Relaxed point defects in HfAl4C4 (P-3m1)

Each is one defect in a periodic cell, named by the atoms that it adds and removes. Nearby atoms may have rearranged, and its site needn't be the most stable one. Unless it was free, the lattice is the bulk crystal's, which may come from another functional.

One interstitial Ne atom (Al56C56Hf14Ne), relaxed in r2SCAN with the lattice free:
127
Lattice="6.6645 5.7716 0 -4.9984 -14.429 0 -13.3289 -11.5432 -21.9667" pbc="T T T"
Hf -13.318 -21.159 -20.647
Hf -14.985 -18.273 -20.647
Hf -11.653 -18.273 -20.646
Hf -13.32 -15.388 -20.647
Hf -9.987 -15.388 -20.647
Hf -11.654 -12.501 -20.647
Hf -9.988 -9.615 -20.647
C -14.987 -22.123 -19.273
C -13.319 -19.235 -19.27
C -11.653 -16.35 -19.27
C -9.987 -13.463 -19.277
C -11.654 -10.577 -19.27
C -8.319 -10.578 -19.273
C -6.656 -7.69 -19.273
Al -13.317 -17.313 -18.362
Al -9.99 -17.313 -18.362
Al -11.655 -14.423 -18.372
Al -8.322 -14.428 -18.372
Al -9.984 -11.539 -18.372
Al -8.321 -8.654 -18.37
Al -6.655 -5.765 -18.362
C -9.988 -17.315 -16.424
C -11.656 -14.414 -16.441
C -8.33 -14.434 -16.441
C -9.975 -11.543 -16.441
C -6.651 -11.539 -16.424
C -8.321 -8.654 -16.434
C -6.657 -5.765 -16.424
Al -13.333 -19.24 -16.101
Al -8.317 -16.354 -16.123
Al -11.651 -16.335 -16.101
Al -9.987 -13.463 -16.137
Al -8.319 -10.572 -16.123
Al -6.661 -7.693 -16.123
Al -4.978 -4.815 -16.101
Al -9.969 -17.305 -14.294
Al -8.345 -14.441 -14.296
Al -9.962 -11.553 -14.296
Al -6.67 -11.527 -14.294
Al -8.321 -8.654 -14.268
Al -4.99 -8.625 -14.296
Al -6.658 -5.787 -14.294
C -8.315 -16.352 -13.912
C -9.987 -13.463 -13.909
C -6.695 -13.483 -13.93
C -8.322 -10.571 -13.912
C -4.986 -10.534 -13.93
C -6.66 -7.695 -13.912
C -4.952 -4.831 -13.93
Ne -11.653 -18.273 -12.544
Al -8.335 -16.372 -11.984
Al -6.803 -13.55 -11.98
Al -8.295 -10.578 -11.984
Al -4.99 -10.406 -11.98
Al -6.667 -7.669 -11.984
Al -3.323 -7.692 -11.98
Al -4.839 -4.891 -11.98
C -8.342 -14.433 -10.968
C -4.985 -8.632 -10.968
C -3.305 -5.782 -10.968
C -1.657 -2.882 -10.985
C -9.945 -17.293 -10.948
C -6.691 -11.512 -10.948
C -6.66 -5.813 -10.948
Al -6.633 -15.411 -9.969
Al -8.325 -12.468 -9.967
Al -4.989 -12.502 -9.985
Al -6.687 -9.622 -9.969
Al -3.292 -9.629 -9.967
Al -5.016 -6.75 -9.967
Al -3.313 -3.813 -9.969
C -6.658 -15.39 -8.052
C -4.989 -12.502 -8.064
C -6.655 -9.611 -8.052
C -3.321 -9.614 -8.051
C -4.988 -6.732 -8.051
C -1.659 -6.729 -8.051
C -3.319 -3.846 -8.052
Al -6.654 -11.538 -7.713
Al -3.322 -11.541 -7.713
Al -4.987 -8.656 -7.706
Al -1.656 -8.652 -7.706
Al -3.325 -5.768 -7.706
Al -1.657 -2.882 -7.695
Al 0.008 0.003 -7.713
Al -6.656 -15.386 -5.874
Al -4.989 -12.502 -5.879
Al -3.321 -9.616 -5.877
Al -1.657 -6.729 -5.877
Al -3.323 -3.845 -5.874
Al 0.011 -3.844 -5.874
Al 1.675 -0.959 -5.877
C -3.323 -11.54 -5.556
C -4.988 -8.655 -5.553
C -1.656 -8.653 -5.553
C -3.324 -5.768 -5.553
C 0.01 -5.768 -5.556
C -1.657 -2.882 -5.552
C 0.009 0.004 -5.556
Al -3.323 -11.54 -3.622
Al -1.657 -8.653 -3.621
Al -3.323 -5.768 -3.621
Al 0.01 -5.768 -3.622
Al -1.657 -2.882 -3.62
Al 1.676 -2.882 -3.621
Al 0.01 0.004 -3.622
C -4.989 -12.502 -2.712
C -3.323 -9.616 -2.711
C 0.01 -9.616 -2.711
C -1.656 -6.73 -2.711
C 0.01 -3.844 -2.711
C 1.675 -0.958 -2.711
C 3.342 1.928 -2.711
Hf -1.657 -10.578 -1.341
Hf 0.01 -7.692 -1.34
Hf -1.657 -4.806 -1.341
Hf 1.676 -4.806 -1.34
Hf 0.01 -1.92 -1.341
Hf 3.342 -1.92 -1.34
Hf 1.676 0.966 -1.34
C -3.323 -11.54 -0.009
C -1.656 -8.654 -0.009
C 0.01 -5.768 -0.009
C 1.675 -2.882 -0.009
C 0.009 0.004 -0.009
C 3.342 0.004 -0.009
C 5.008 2.889 -0.009
